Relaxed structures from a DFT study of MoONCl2 adsorbed on Mo/N-terminated β-Mo2N(001)

They can include metastable forms and reference structures, such as a clean host or a free molecule. Learned potentials proposed many of the starting structures, and made any amorphous part.

A slab (Cl2Mo73N37O), relaxed in rev-vdW-DF2 with the first 72 atoms held:
113
Lattice="12.0037 0 0 -3.0009 9.0027 0 0 0 25" pbc="T T F"
Mo 1.511 1.5 6
Mo 7.512 1.5 6
Mo -1.49 4.501 6
Mo 4.511 4.501 6
Mo 1.51 7.502 6
Mo 7.512 7.502 6
N 0.01 0 6.094
N 6.012 0 6.094
N 3.011 3.001 6.094
N 9.013 3.001 6.094
N 0.01 6.002 6.094
N 6.012 6.002 6.094
Mo 4.511 1.5 6.188
Mo 10.513 1.5 6.188
Mo 1.511 4.501 6.188
Mo 7.512 4.501 6.188
Mo -1.49 7.502 6.188
Mo 4.511 7.502 6.188
Mo 3.011 0 7.997
Mo 9.013 0 7.997
Mo 0.01 3.001 7.997
Mo 6.012 3.001 7.997
Mo 3.011 6.002 7.997
Mo 9.013 6.002 7.997
N 1.511 1.5 8.091
N 7.512 1.5 8.091
N -1.49 4.501 8.091
N 4.511 4.501 8.091
N 1.51 7.502 8.091
N 7.512 7.502 8.091
Mo 0.01 0 8.185
Mo 6.012 0 8.185
Mo 3.011 3.001 8.185
Mo 9.013 3.001 8.185
Mo 0.01 6.002 8.185
Mo 6.012 6.002 8.185
Mo 4.511 1.5 9.993
Mo 10.513 1.5 9.993
Mo 1.511 4.501 9.993
Mo 7.512 4.501 9.993
Mo -1.49 7.502 9.993
Mo 4.511 7.502 9.993
N 3.011 0 10.088
N 9.013 0 10.088
N 0.01 3.001 10.088
N 6.012 3.001 10.088
N 3.011 6.002 10.088
N 9.013 6.002 10.088
Mo 1.511 1.5 10.182
Mo 7.512 1.5 10.182
Mo -1.49 4.501 10.182
Mo 4.511 4.501 10.182
Mo 1.51 7.502 10.182
Mo 7.512 7.502 10.182
Mo 0.01 0 11.99
Mo 6.012 0 11.99
Mo 3.011 3.001 11.99
Mo 9.013 3.001 11.99
Mo 0.01 6.002 11.99
Mo 6.012 6.002 11.99
N 4.511 1.5 12.084
N 10.513 1.5 12.084
N 1.511 4.501 12.084
N 7.512 4.501 12.084
N -1.49 7.502 12.084
N 4.511 7.502 12.084
Mo 3.011 0 12.178
Mo 9.013 0 12.178
Mo 0.01 3.001 12.178
Mo 6.012 3.001 12.178
Mo 3.011 6.002 12.178
Mo 9.013 6.002 12.178
N 6.017 0.001 14.04
N 3.004 3.012 14.04
N 9.022 3.004 14.043
N -0.009 6.014 14.043
N 6.026 5.993 14.048
N 0.011 0.002 14.057
Mo 1.532 1.514 14.136
Mo 7.512 1.491 14.083
Mo 4.487 4.497 14.109
Mo 1.513 7.521 14.114
Mo 4.512 1.478 14.247
Mo -1.496 4.503 14.159
Mo 7.553 4.534 14.249
Mo 7.523 7.497 14.162
Mo 10.519 1.502 14.262
Mo 1.507 4.526 14.254
Mo -1.515 7.491 14.264
Mo 4.493 7.485 14.258
Mo 0 2.99 15.969
Mo 9.051 3.012 16.04
Mo 0 5.965 16.034
Mo 3.006 6.008 15.957
Mo 6.015 6.041 16.035
Mo 9.004 5.995 15.967
Mo 6.021 9.001 15.956
Mo 8.961 8.993 16.049
Mo 3.021 0.019 16.071
Mo 3.069 2.946 16.121
Mo 5.984 2.978 16.122
Mo 5.933 0.041 16.205
N 1.452 1.507 16.228
N 7.588 1.472 16.192
N 4.498 4.572 16.217
N 1.493 7.454 16.22
N -1.497 4.51 16.353
N 7.52 7.485 16.363
O 5.879 0.095 18.115
Mo 4.688 1.594 18.078
N 5.907 2.894 18.08
Cl -0.186 8.798 18.522
Cl 2.81 3.175 18.562

A slab (Cl2Mo73N37O), relaxed in rev-vdW-DF2 with the first 72 atoms held:
113
Lattice="12.0037 0 0 -3.0009 9.0027 0 0 0 25" pbc="T T F"
Mo 1.511 1.5 6
Mo 7.512 1.5 6
Mo -1.49 4.501 6
Mo 4.511 4.501 6
Mo 1.51 7.502 6
Mo 7.512 7.502 6
N 0.01 0 6.094
N 6.012 0 6.094
N 3.011 3.001 6.094
N 9.013 3.001 6.094
N 0.01 6.002 6.094
N 6.012 6.002 6.094
Mo 4.511 1.5 6.188
Mo 10.513 1.5 6.188
Mo 1.511 4.501 6.188
Mo 7.512 4.501 6.188
Mo -1.49 7.502 6.188
Mo 4.511 7.502 6.188
Mo 3.011 0 7.997
Mo 9.013 0 7.997
Mo 0.01 3.001 7.997
Mo 6.012 3.001 7.997
Mo 3.011 6.002 7.997
Mo 9.013 6.002 7.997
N 1.511 1.5 8.091
N 7.512 1.5 8.091
N -1.49 4.501 8.091
N 4.511 4.501 8.091
N 1.51 7.502 8.091
N 7.512 7.502 8.091
Mo 0.01 0 8.185
Mo 6.012 0 8.185
Mo 3.011 3.001 8.185
Mo 9.013 3.001 8.185
Mo 0.01 6.002 8.185
Mo 6.012 6.002 8.185
Mo 4.511 1.5 9.993
Mo 10.513 1.5 9.993
Mo 1.511 4.501 9.993
Mo 7.512 4.501 9.993
Mo -1.49 7.502 9.993
Mo 4.511 7.502 9.993
N 3.011 0 10.088
N 9.013 0 10.088
N 0.01 3.001 10.088
N 6.012 3.001 10.088
N 3.011 6.002 10.088
N 9.013 6.002 10.088
Mo 1.511 1.5 10.182
Mo 7.512 1.5 10.182
Mo -1.49 4.501 10.182
Mo 4.511 4.501 10.182
Mo 1.51 7.502 10.182
Mo 7.512 7.502 10.182
Mo 0.01 0 11.99
Mo 6.012 0 11.99
Mo 3.011 3.001 11.99
Mo 9.013 3.001 11.99
Mo 0.01 6.002 11.99
Mo 6.012 6.002 11.99
N 4.511 1.5 12.084
N 10.513 1.5 12.084
N 1.511 4.501 12.084
N 7.512 4.501 12.084
N -1.49 7.502 12.084
N 4.511 7.502 12.084
Mo 3.011 0 12.178
Mo 9.013 0 12.178
Mo 0.01 3.001 12.178
Mo 6.012 3.001 12.178
Mo 3.011 6.002 12.178
Mo 9.013 6.002 12.178
N 3.003 3.01 14.033
N 9.018 3.002 14.046
N -0.009 6.008 14.04
N 6.025 5.989 14.05
N 3.01 8.999 14.037
N 0.007 -0.001 14.053
Mo 1.516 1.522 14.116
Mo 7.5 1.496 14.106
Mo 4.5 4.479 14.137
Mo 1.52 7.506 14.093
Mo -1.499 4.503 14.161
Mo 7.519 7.495 14.162
Mo 4.521 1.49 14.266
Mo 10.522 1.512 14.261
Mo 1.511 4.523 14.259
Mo 7.541 4.524 14.253
Mo -1.522 7.483 14.251
Mo 4.498 7.487 14.257
Mo 9.029 0.007 15.958
Mo -0.005 3.004 15.972
Mo 9.05 3.015 16.043
Mo 0.004 5.968 16.031
Mo 3.012 6.004 15.963
Mo 6.012 6.042 16.037
Mo 9.013 6.011 15.967
Mo 8.968 8.994 16.045
Mo 3.036 0.057 16.121
Mo 3.057 2.971 16.12
Mo 5.99 2.97 16.078
Mo 5.976 0.045 16.225
N 1.436 1.524 16.218
N 7.58 1.494 16.206
N 4.516 4.547 16.235
N 1.506 7.437 16.212
N -1.503 4.521 16.356
N 7.515 7.492 16.36
O 3.081 0.119 18.062
Mo 4.53 1.32 18.078
N 5.881 0.13 18.162
Cl 6.167 3.181 18.523
Cl 2.799 3.205 18.567
